Relaxed surfaces of CuInZr2S6 (P-1)

Miller indices refer to the conventional cell with roughly a = 7.5 Å, b = 9.9 Å, c = 7.2 Å, alpha = 59.3°, beta = 74.4°, gamma = 78.3°. A slab's termination, or an adsorbate's site, needn't be the most stable one. Unless it was free, the lattice is the bulk crystal's, which may come from another functional.

A (001) slab with CO added as an adsorbate (1 C, 4 Cu, 4 In, 1 O, 24 S and 8 Zr atoms), relaxed in r2SCAN with the first 20 atoms held:
42
Lattice="7.5255 0 0 1.9924 9.6914 0 0 0 25.8115" pbc="T T F"
Cu 3.822 4.437 6.592
S 3.794 2.27 7.144
S 1.904 5.449 7.135
S 3.693 8.656 7.099
S 7.539 2.271 7.22
S 5.674 5.491 7.205
S 7.667 8.682 7.203
In 5.664 9.621 8.38
Zr 1.894 3.307 8.638
Zr 3.741 6.542 8.555
Zr 7.515 0.143 8.667
Zr 5.677 3.334 8.664
In 7.691 6.752 8.876
S 3.764 4.403 10.034
S 1.906 1.188 10.05
S 5.688 1.222 10.086
S 7.57 4.398 10.07
S 5.639 7.639 10.078
S 2.123 7.715 10.166
Cu 7.557 2.21 10.982
Cu 5.72 7.782 12.328
S 3.62 2.287 13.137
S 7.636 2.342 13.238
S 5.715 5.588 13.232
S 3.845 8.81 13.241
S 7.584 8.783 13.215
S 1.981 5.594 13.26
In 5.581 3.233 14.428
Zr 3.759 0.169 14.63
Zr 3.862 6.693 14.637
Zr 7.614 6.671 14.635
Zr 2.009 3.491 14.753
In 0.081 0.364 14.952
S 5.598 1.312 16.111
S 7.625 4.527 16.089
S 3.824 4.561 16.149
S 1.962 7.691 16.13
S 5.731 7.723 16.074
S 2.054 1.347 16.204
Cu 1.91 5.504 17.108
C 1.94 5.598 18.942
O 1.949 5.651 20.072

A (001) slab (4 Cu, 4 In, 24 S and 8 Zr atoms), relaxed in r2SCAN with the first 20 atoms held:
40
Lattice="7.5255 0 0 1.9924 9.6914 0 0 0 25.8115" pbc="T T F"
Cu 3.822 4.437 6.592
S 3.794 2.27 7.144
S 1.904 5.449 7.135
S 3.693 8.656 7.099
S 7.539 2.271 7.22
S 5.674 5.491 7.205
S 7.667 8.682 7.203
In 5.664 9.621 8.38
Zr 1.894 3.307 8.638
Zr 3.741 6.542 8.555
Zr 7.515 0.143 8.667
Zr 5.677 3.334 8.664
In 7.691 6.752 8.876
S 3.764 4.403 10.034
S 1.906 1.188 10.05
S 5.688 1.222 10.086
S 7.57 4.398 10.07
S 5.639 7.639 10.078
S 2.123 7.715 10.166
Cu 7.557 2.21 10.982
Cu 5.721 7.772 12.331
S 3.63 2.27 13.15
S 7.64 2.346 13.234
S 5.711 5.588 13.243
S 7.589 8.765 13.227
S 1.99 5.582 13.281
S 3.847 8.797 13.262
In 5.59 3.232 14.437
Zr 7.603 6.656 14.647
Zr 3.77 0.156 14.652
Zr 3.865 6.683 14.673
Zr 2.015 3.446 14.76
In 0.088 0.362 14.928
S 5.613 1.301 16.111
S 7.609 4.495 16.109
S 5.74 7.714 16.096
S 2.058 1.326 16.214
S 3.849 4.538 16.177
S 1.961 7.715 16.168
Cu 1.932 5.55 16.723

A (001) slab (4 Cu, 4 In, 24 S and 8 Zr atoms), relaxed in HSE06+D4 with the first 20 atoms held:
40
Lattice="7.5255 0 0 1.9924 9.6914 0 0 0 25.8115" pbc="T T F"
Cu 3.822 4.437 6.592
S 3.794 2.27 7.144
S 1.904 5.449 7.135
S 3.693 8.656 7.099
S 7.539 2.271 7.22
S 5.674 5.491 7.205
S 7.667 8.682 7.203
In 5.664 9.621 8.38
Zr 1.894 3.307 8.638
Zr 3.741 6.542 8.555
Zr 7.515 0.143 8.667
Zr 5.677 3.334 8.664
In 7.691 6.752 8.876
S 3.764 4.403 10.034
S 1.906 1.188 10.05
S 5.688 1.222 10.086
S 7.57 4.398 10.07
S 5.639 7.639 10.078
S 2.123 7.715 10.166
Cu 7.557 2.21 10.982
Cu 5.715 7.854 12.306
S 3.617 2.315 13.05
S 5.719 5.617 13.148
S 7.639 2.375 13.227
S 1.997 5.627 13.171
S 7.606 8.831 13.159
S 3.831 8.879 13.198
In 5.563 3.267 14.332
Zr 3.778 0.192 14.533
Zr 3.868 6.735 14.529
Zr 7.609 6.703 14.52
Zr 2.024 3.518 14.659
In 0.12 0.465 14.979
S 5.581 1.364 16.022
S 3.873 4.608 16.038
S 7.62 4.557 15.972
S 1.97 7.775 16.014
S 5.744 7.751 15.955
S 2.121 1.415 16.14
Cu 1.942 5.605 16.661

A (001) slab with CO added as an adsorbate (1 C, 4 Cu, 4 In, 1 O, 24 S and 8 Zr atoms), relaxed in HSE06+D4 with the first 20 atoms held:
42
Lattice="7.5255 0 0 1.9924 9.6914 0 0 0 25.8115" pbc="T T F"
Cu 3.822 4.437 6.592
S 3.794 2.27 7.144
S 1.904 5.449 7.135
S 3.693 8.656 7.099
S 7.539 2.271 7.22
S 5.674 5.491 7.205
S 7.667 8.682 7.203
In 5.664 9.621 8.38
Zr 1.894 3.307 8.638
Zr 3.741 6.542 8.555
Zr 7.515 0.143 8.667
Zr 5.677 3.334 8.664
In 7.691 6.752 8.876
S 3.764 4.403 10.034
S 1.906 1.188 10.05
S 5.688 1.222 10.086
S 7.57 4.398 10.07
S 5.639 7.639 10.078
S 2.123 7.715 10.166
Cu 7.557 2.21 10.982
Cu 5.729 7.855 12.302
S 3.609 2.319 13.049
S 7.635 2.364 13.234
S 1.99 5.634 13.162
S 5.727 5.611 13.152
S 7.607 8.848 13.157
S 3.84 8.879 13.179
In 5.558 3.26 14.328
Zr 3.767 0.207 14.535
Zr 3.874 6.747 14.508
Zr 7.616 6.722 14.515
Zr 2.02 3.557 14.658
In 0.109 0.441 14.981
S 5.578 1.364 16.029
S 3.85 4.617 16.017
S 7.643 4.583 15.966
S 1.974 7.744 15.994
S 5.736 7.754 15.951
S 2.106 1.418 16.13
Cu 1.927 5.537 17.011
C 1.99 5.689 18.873
O 2.019 5.781 19.992
